Relaxed structures: amorphous Si53Al35Y12 oxide

A learned potential made each cell by melting and quenching, and DFT then relaxed it at 0 K.

A cell of the glass, with its volume free (Al12O62Si19Y4), relaxed in r2SCAN+rVV10:
97
Lattice="10.9053 0 0 0 10.9053 0 0 0 10.9053" pbc="T T T"
Si 10.373 9.884 0.064
O 9.251 0.188 0.291
O 3.177 4.578 0.292
O 0.822 10.674 0.312
O 3.262 0.765 0.372
O 9.001 5.845 0.573
O 9.259 3.266 0.731
O 1.635 6.799 0.669
Si 4.798 0.782 0.752
Al 8.806 7.648 0.772
O 6.246 5.233 0.851
Si 2.84 7.889 0.936
Al 4.526 5.294 1.139
O 4.184 7.012 1.165
O 9.885 8.906 1.351
O 5.321 2.097 1.529
Si 7.644 5.495 1.519
O 5.198 10.465 1.793
O 2.467 8.845 2.149
O 7.732 7.056 2.159
Si 9.185 3.291 2.381
O 7.957 4.361 2.636
O 4.447 4.406 2.729
O 8.995 1.793 2.858
Y 9.355 10.622 2.886
Al 4.685 2.61 3.029
O 10.499 4.038 3.006
O 7.423 9.696 3.175
Si 5.822 9.958 3.16
O 5.38 8.433 3.507
O 3.548 1.526 3.744
Al 6.995 7.61 3.662
Al 1.89 9.079 3.703
O 0.304 9.796 3.96
Si 5.122 4.808 4.175
O 6.013 6.125 4.176
O 5.502 0.008 4.524
O 5.608 3.271 4.535
Si 10.46 4.681 4.497
O 10.287 6.274 4.577
O 3.202 9.832 4.615
O 1.956 7.616 4.698
Si 3.846 0.398 4.845
O 3.834 5.22 5.109
O 8.023 7.793 5.068
Y 4.164 7.653 5.204
O 9.257 3.863 5.262
O 0.947 4.397 5.306
O 9.229 10.555 5.301
Al 0.447 7.265 5.532
O 7.517 1.799 5.613
Si 10.769 10.122 5.56
O 0.903 0.273 6.097
Y 7.241 10.506 6.238
Si 8.621 2.801 6.275
O 5.95 8.485 6.265
O 3.6 0.845 6.358
Al 6.059 2.617 6.416
O 0.031 8.738 6.405
Si 7.298 7.528 6.481
Si 3.905 4.893 6.745
Si 1.082 4.854 6.868
O 7.21 5.986 6.894
O 4.919 3.737 7.004
O 0.941 6.463 7.045
O 9.674 1.933 7.143
O 7.469 3.569 7.239
O 4.237 6.443 7.173
Al 2.107 0.619 7.297
O 2.523 4.399 7.365
O 6.028 1.212 7.564
O 10.814 4.136 7.662
O 8.035 8.255 7.743
O 1.369 1.952 8.11
Si 10.833 2.58 8.125
Si 7.28 4.98 8.202
O 2.167 10.293 8.573
Y 1.34 8.189 8.694
O 7.187 10.276 8.66
Al 4.716 6.583 8.907
O 5.904 5.265 8.998
Si 6.545 0.84 9.07
O 8.597 4.962 9.093
O 5.636 8.054 9.066
Si 7.123 8.665 9.086
O 2.932 6.401 9.377
O 7.621 1.867 9.626
O 10.22 2.67 9.609
O 10.519 8.886 9.708
O 0.609 5.025 10.124
O 5.516 0.497 10.235
Al 9.825 4.531 10.285
Al 2.339 10.538 10.381
O 7.841 8.348 10.462
O 2.807 8.827 10.495
Al 9.041 1.809 10.583
Si 2.065 5.56 10.565

A cell of the glass, with its volume free (Al13O65Si19Y5), relaxed in r2SCAN+rVV10:
102
Lattice="11.1872 0 0 0 11.1872 0 0 0 11.1872" pbc="T T T"
O 5.293 2.936 0.009
O 8.116 5.86 0.024
O 3.584 0.86 0.076
O 0.061 9.316 0.158
O 3.307 6.788 0.448
Al 9.609 6.544 0.531
Al 6.499 6.397 0.642
Si 9.625 9.617 0.578
O 0.798 4.211 0.745
O 0.869 1.515 1.023
Al 4.302 2.042 1.143
O 9.171 8.164 1.235
O 5.274 5.531 1.554
O 3.392 3.407 1.744
Si 2.649 7.307 1.772
O 9.838 10.68 1.766
Y 0.994 10.775 1.83
O 10.087 5.562 1.879
O 1.159 6.679 1.882
Si 0.453 5.199 1.995
O 5.228 0.99 2.129
O 2.6 8.917 2.304
O 7.092 6.9 2.41
Al 8.327 8.031 2.793
Al 5.471 6.429 3.061
O 3.531 6.828 3.145
O 7.547 9.6 3.255
O 1.013 4.589 3.411
Y 8.983 0.187 3.68
Si 5.323 1.004 3.711
Y 3.415 3.961 3.809
Al 3.64 8.582 3.758
O 0.179 11.079 3.795
O 9.641 7.903 3.89
O 5.381 8.155 3.965
O 6.906 1.281 4.122
O 5.358 5.085 4.201
O 5.145 10.593 4.18
O 4.307 2.086 4.324
Si 6.306 9.461 4.341
Al 0.598 4.814 5.119
O 2.991 9.195 5.211
Si 10.354 7.724 5.288
O 0.509 8.645 5.387
O 10.376 3.837 5.5
Al 0.108 10.959 5.519
O 8.825 1.726 5.594
O 10.852 6.23 5.614
O 9.578 10.346 5.615
Al 7.085 2.09 5.716
Si 6.064 5.146 5.691
O 7.163 6.315 5.722
O 7.076 9.434 5.746
O 2.186 4.606 5.81
O 7.065 3.83 5.903
O 0.212 1.44 5.991
Si 10.166 2.407 6.222
Si 1.865 8.894 6.273
O 9.277 7.99 6.509
O 5.813 1.357 6.648
Y 8.824 5.35 6.644
Si 8.503 9.472 6.56
O 4.833 5.211 6.694
O 1.237 10.355 6.904
Al 3.306 4.585 7.217
O 2.294 7.809 7.342
O 3.629 2.9 7.543
Si 4.91 1.969 7.832
O 9.857 2.893 7.758
O 8.291 10.064 7.969
O 10.684 0.569 8.427
Si 0.6 10.622 8.484
O 8.215 5.286 8.605
O 5.997 2.765 8.749
O 2.903 5.584 8.666
O 4.223 0.827 8.838
Si 2.899 7.211 8.769
O 11.136 9.167 8.768
Si 9.82 1.832 9.026
O 4.389 7.752 9.03
O 8.353 1.258 9.211
O 6.028 9.893 9.374
Al 7.638 10.784 9.441
O 1.753 11.064 9.457
Al 2.737 1.26 9.779
O 1.83 7.796 9.842
Si 7.498 4.942 9.966
O 2.025 2.809 10.141
Si 0.317 8.241 10.058
Si 5.211 8.651 10.135
Si 6.521 2.387 10.243
O 5.961 5.399 10.227
O 10.577 2.531 10.282
Al 4.886 11.083 10.348
O 10.556 7 10.35
O 7.745 3.417 10.516
O 6.449 0.779 10.579
O 8.688 10.034 10.612
O 4.168 9.593 10.927
Y 3.973 4.792 11.082
O 6.221 7.927 11.119
Si 0.751 2.752 11.181

A cell of the glass, with its volume free (Al12O62Si19Y4), relaxed in r2SCAN+rVV10:
97
Lattice="10.6225 0 0 0 10.6225 0 0 0 10.6225" pbc="T T T"
Al 3.043 1.313 0.251
Si 8.572 4.684 0.304
O 1.699 0.064 0.352
O 3.747 8.724 0.46
O 2.568 3.055 0.565
O 6.348 9.849 0.748
O 9.136 3.195 0.79
O 6.95 1.913 0.945
O 6.175 7.05 1.202
O 8.606 7.928 1.222
Si 2.077 6.292 1.284
O 3.892 0.42 1.539
O 3.624 6.243 1.569
Al 2.501 9.63 1.632
O 8.059 5.337 1.691
Al 4.661 7.604 1.677
O 1.491 7.809 1.656
Si 10.238 8.118 1.663
Si 7.57 6.86 1.907
Si 5.351 10.283 1.859
O 1.42 4.981 2.009
Si 1.9 3.431 2.054
O 0.698 2.453 2.352
O 10.282 9.53 2.431
Si 7.073 1.734 2.517
Al 9.644 2.741 2.514
O 10.171 6.809 2.771
O 4.874 8.997 2.773
O 8.613 1.366 2.903
O 5.985 0.61 3.05
O 3.125 3.179 3.058
O 6.667 3.083 3.35
O 2.456 9.832 3.385
O 7.485 7.145 3.503
O 9.198 3.823 3.847
Al 9.996 9.827 4.139
Si 10.61 6.719 4.324
O 3.188 7.307 4.309
Si 7.73 3.641 4.446
Al 2.096 8.606 4.568
Si 3.128 3.038 4.659
O 0.349 8.294 4.68
Y 4.393 10.427 4.71
O 0.307 0.417 4.937
O 1.106 5.778 4.95
O 6.975 5.035 4.97
Si 7.632 6.519 4.964
O 8.504 9.578 4.974
O 4.241 1.972 5.137
O 1.639 2.71 5.195
O 3.689 4.425 5.305
O 9.284 6.358 5.297
Al 2.83 5.998 5.371
O 7.502 2.73 5.783
O 6.052 9.963 5.825
Si 0.947 1.457 5.947
O 7.053 7.545 6.036
Si 7.41 9.146 6.088
O 2.509 9.266 6.133
Y 5.481 3.446 6.455
O 10.334 1.893 6.938
O 2.113 0.906 6.967
O 3.298 6.416 6.98
Al 9.756 5.838 7.07
Y 8.086 1.179 7.247
O 10.597 4.377 7.33
O 8.133 5.367 7.437
O 5.695 1.59 7.501
O 7.993 9.623 7.534
Si 1.942 9.968 7.494
O 5.654 5.33 7.896
O 10.563 7.056 7.954
Si 10.378 3.044 8.154
Si 4.117 5.909 8.233
O 0.521 9.986 8.269
Si 7.136 5.721 8.637
O 2.88 9.399 8.686
O 8.956 2.579 8.833
O 3.474 4.555 8.834
Si 5.505 0.771 8.898
O 5.357 9.705 8.947
O 0.975 2.959 9.199
O 4.358 7.183 9.206
O 7.253 7.205 9.161
O 7.092 0.858 9.314
Si 4.111 8.747 9.455
O 4.216 1.362 9.631
Al 0.137 6.793 9.614
Al 2.102 4.151 9.762
Y 7.691 9.168 9.834
O 7.336 4.612 9.856
Al 0.259 10.129 10.003
O 9.346 0.255 10.337
O 9.738 5.573 10.29
O 1.668 5.936 10.301
Al 8.316 1.741 10.397
O 10.563 8.367 10.538

A cell of the glass, with its volume free (Al13O65Si19Y5), relaxed in r2SCAN+rVV10:
102
Lattice="11.0425 0 0 0 11.0425 0 0 0 11.0425" pbc="T T T"
O 0.418 9.477 0.032
O 3.588 2.063 0.412
Si 5.81 5.564 0.58
O 1.021 2.813 0.719
O 9.003 9.914 0.728
O 9.737 1.433 0.845
Y 10.128 3.625 0.772
O 4.515 6.537 0.812
O 11.016 6.012 0.935
Si 4.751 3.138 1.013
Si 4.585 8.133 1.07
O 1.716 0.407 1.152
Al 1.665 9.749 1.221
O 3.02 8.615 1.27
Si 2.153 1.918 1.432
O 5.989 2.324 1.645
Si 9.15 0.193 1.687
O 6.727 5.265 1.879
O 4.011 4.11 2.018
O 7.703 0.507 2.313
Y 1.451 6.915 2.312
O 5.661 8.36 2.293
O 0.922 9.106 2.732
Si 6.628 1.552 2.902
O 2.511 2.184 2.946
O 9.71 4.298 2.911
O 10.15 10.957 2.939
O 1.361 4.627 3.053
Al 2.929 3.844 3.325
O 3.214 6.482 3.371
Si 6.493 7.987 3.64
Y 7.74 5.024 3.707
Si 10.975 4.954 3.748
O 10.9 6.571 3.749
O 8.02 7.37 3.731
O 5.532 0.765 3.755
Si 0.088 10.015 3.804
O 7.391 2.609 3.957
O 5.641 6.744 4.356
Si 4.023 7.099 4.559
O 6.595 9.247 4.581
O 1.186 10.925 4.601
O 3.896 3.884 4.792
O 10.24 9.232 4.914
O 3.796 8.618 4.98
Al 6.261 10.842 4.983
Al 9.131 7.869 5.13
O 10.987 4.361 5.267
O 7.72 0.622 5.546
Si 7.464 2.332 5.712
O 7.583 4.098 5.796
O 9.297 6.268 5.826
O 3.511 6.261 5.927
Si 1.597 0.199 6.124
Si 3.685 4.622 6.157
O 2.669 1.47 6.29
O 5.943 2.342 6.329
O 5.086 10.81 6.323
Si 10.506 5.39 6.44
O 8.371 8.695 6.596
Al 4.204 9.306 6.551
Al 4.564 1.392 6.723
O 2.484 10.023 6.794
O 0.677 6.34 6.947
O 0.294 0.442 7.04
O 8.679 2.167 7.021
O 5.385 7.868 6.951
Y 9.28 10.721 7.044
O 2.486 4.138 7.061
Al 6.801 4.739 7.195
O 5.034 4.944 7.184
Al 4.359 6.611 7.558
Al 7.047 8.108 7.573
O 9.996 4.452 7.654
Al 2.428 2.591 7.761
O 7.319 6.347 7.905
Si 9.106 3.221 8.218
O 4.064 2.039 8.258
Si 1.367 6.854 8.332
O 2.961 6.601 8.506
O 1.123 8.43 8.506
O 4.08 9.257 8.468
O 7.633 3.973 8.609
Al 2.334 9.626 8.556
O 6.713 9.372 8.746
O 9.805 10.355 9.249
O 1.801 2.228 9.281
O 9.816 2.554 9.475
Al 7.803 5.589 9.461
O 0.581 6.092 9.513
Si 5.328 9.769 9.506
O 2.304 10.897 9.681
O 5.037 0.255 9.843
Al 3.514 1.192 9.761
Y 0.282 0.974 10.122
O 9.629 7.782 10.249
O 9.27 5.246 10.331
O 6.647 6.291 10.463
Si 10.432 6.388 10.544
Si 9.93 9.363 10.539
O 5.191 8.89 10.848
O 5.337 4.129 10.918

A cell of the glass, with its volume free (Al12O62Si19Y4), relaxed in r2SCAN+rVV10:
97
Lattice="10.5791 0 0 0 10.5791 0 0 0 10.5791" pbc="T T T"
O 5.579 0.745 0.212
O 10.012 6.867 0.16
O 2.908 1.473 0.474
O 5.539 3.136 0.591
O 2.751 5.662 0.711
O 5.313 6.443 0.698
Al 7.059 3.934 0.92
Si 1.459 0.917 1.026
Al 4.504 1.82 1.166
O 7.621 7.308 1.151
O 7.583 10.506 1.404
Si 9.219 7.303 1.468
O 0.545 2.045 1.646
O 8.601 3.714 1.748
Si 6.361 6.588 1.913
O 9.602 8.882 1.941
O 1.597 10.228 1.987
Al 10.299 3.446 2.119
O 0.717 4.807 2.06
Si 1.926 5.822 2.116
O 1.52 7.369 2.227
O 6.738 5.083 2.358
Si 8.461 9.991 2.586
Al 0.836 8.871 2.683
O 4.126 1.768 2.841
O 9.354 6.53 2.908
O 4.909 9.841 3.058
O 5.866 7.448 3.15
O 9.425 0.472 3.33
O 2.958 5.389 3.312
Al 7.955 4.017 3.485
O 6.725 2.752 3.592
Si 4.179 0.496 3.81
O 9.628 3.088 3.802
O 7.486 9.413 3.775
Si 5.943 8.879 3.867
O 0.106 8.522 4.217
Si 9.65 1.601 4.434
Si 9.971 7.061 4.362
O 2.833 0.108 4.559
Si 5.629 2.691 4.741
O 4.49 3.85 4.829
Si 3.589 5.228 4.765
O 5.237 1.094 4.973
O 0.411 5.998 4.986
O 7.871 4.636 5.136
O 4.504 6.462 5.202
O 0.442 1.44 5.328
O 8.648 7.209 5.335
O 5.454 8.966 5.424
O 8.646 1.506 5.745
Al 2.121 1.052 5.816
O 2.595 5.081 6.082
Al 4.323 7.81 6.243
O 6.303 2.847 6.266
Al 1.334 6.325 6.421
Si 7.248 4.206 6.528
Y 6.816 0.283 6.625
O 3.079 2.181 6.706
O 2.53 7.78 6.68
Si 8.935 7.923 6.749
O 0.028 7.9 6.794
Al 10.028 1.818 6.896
O 8.149 9.282 6.884
O 1.686 0.013 7.166
O 0.272 3.281 7.235
O 6.261 5.222 7.282
Al 1.362 8.94 7.341
Y 4.103 4.047 7.541
O 8.294 3.667 7.694
O 5.078 7.897 7.813
O 9.845 0.686 8.146
O 0.718 5.806 8.169
O 8.699 7.036 8.151
Si 0.738 4.125 8.515
O 4.005 10.154 8.606
Y 2.786 1.336 8.736
O 6.855 0.662 8.765
O 4.916 2.431 8.757
O 2.196 3.643 8.942
Y 6.568 6.605 8.985
Al 10.281 7.133 9.046
O 0.489 8.82 8.958
O 4.408 5.572 9.132
Si 4.626 8.811 9.124
Si 8.484 3.789 9.298
Si 10.182 10.24 9.335
O 10.069 3.927 9.613
Si 6.103 1.877 9.694
O 6.095 8.77 9.867
O 8.839 9.655 9.936
O 7.65 2.578 10.046
O 7.617 4.966 10.049
O 3.575 7.902 10.008
O 0.794 0.474 10.146
Al 7.144 10.15 10.304
Si 3.891 6.346 10.433

A cell of the glass, with its volume free (Al14O65Si19Y4), relaxed in r2SCAN+rVV10:
102
Lattice="11.0235 0 0 0 11.0235 0 0 0 11.0235" pbc="T T T"
O 0.311 6.033 0.044
Al 9.648 10.477 0.041
O 8.098 0.367 0.053
Si 2.854 8.655 0.108
Si 2.787 2.779 0.155
Si 8.774 7.906 0.37
O 3.154 7.224 0.886
O 2.668 9.998 0.951
O 5.414 10.211 1.017
Al 3.983 0.111 1.143
Y 7.261 4.894 1.232
O 7.835 8.872 1.311
O 6.482 1.393 1.373
Al 7.035 10.512 1.397
O 10.355 10.066 1.52
O 2.826 3.508 1.565
Al 10.802 5.977 1.714
O 9.674 7.402 1.662
O 9.643 4.617 1.832
O 5.605 6.297 2.004
Si 4.138 6.973 2.154
O 5.796 3.627 2.412
O 4.206 1.398 2.548
Al 9.329 9.207 2.586
Si 5.744 2.047 2.689
O 4.147 8.489 2.751
O 8.196 10.773 2.785
O 8.5 2.384 3.007
Al 3.167 2.81 3.141
O 0.843 6.127 3.09
Si 9.166 3.882 3.231
O 3.47 6.015 3.337
O 7.887 4.86 3.54
Si 8.91 0.935 3.7
O 10.521 0.985 3.748
O 1.764 2.186 3.833
O 6.203 1.609 4.191
O 10.45 3.611 4.158
Y 5.799 5.158 4.198
Si 2.017 5.975 4.183
Si 4.617 9.029 4.166
O 5.709 10.17 4.172
O 9.556 8.858 4.27
Si 0.305 2.221 4.456
O 4.23 3.45 4.496
O 5.333 7.679 4.797
O 2.071 4.668 5.096
O 3.339 9.512 5.066
O 8.425 0.51 5.166
O 2.107 7.217 5.267
Al 6.84 10.873 5.286
Al 5.503 2.309 5.676
Si 10.171 8.674 5.715
O 0.679 9.272 5.837
Si 2.206 8.696 5.877
O 0.347 2.1 6.045
Al 3.184 3.71 6.077
O 6.328 3.78 6.094
O 9.992 7.121 6.174
O 7.08 9.132 6.206
O 6.627 6.276 6.281
Si 6.071 7.791 6.264
O 4.008 2.158 6.585
O 6.3 0.914 6.691
O 0.01 4.914 7.053
O 9.659 9.437 7.113
Al 0.379 3.267 7.296
O 4.167 4.866 7.266
Al 5.948 4.975 7.3
O 4.963 8.038 7.358
Si 10.268 6.199 7.486
O 2.479 8.986 7.484
O 2.134 3.472 7.642
Al 8.053 9.198 7.74
Si 6.261 0.419 8.274
O 8.985 5.723 8.346
Al 4.072 9.109 8.319
O 4.757 10.77 8.332
O 0.071 7.206 8.546
O 7.457 7.797 8.49
Y 0.488 9.614 8.482
O 1.599 0.622 8.617
Y 3.484 1.627 8.595
Al 3.002 4.716 8.607
O 7.524 10.564 8.578
O 10.686 2.561 8.703
O 6.47 5.323 8.936
Si 7.699 6.344 9.081
O 2.29 6.105 9.232
Si 0.506 1.507 9.525
O 6.234 1.553 9.485
O 10.64 0.199 9.893
O 3.437 3.607 9.906
Si 1.02 6.8 9.874
O 3.918 8.765 9.957
O 1.396 8.367 10.309
O 9.422 8.862 10.251
O 1.28 2.284 10.73
O 8.023 6.579 10.731
Si 7.165 1.739 10.878
O 3.664 1.398 10.981
O 7.649 3.23 10.968
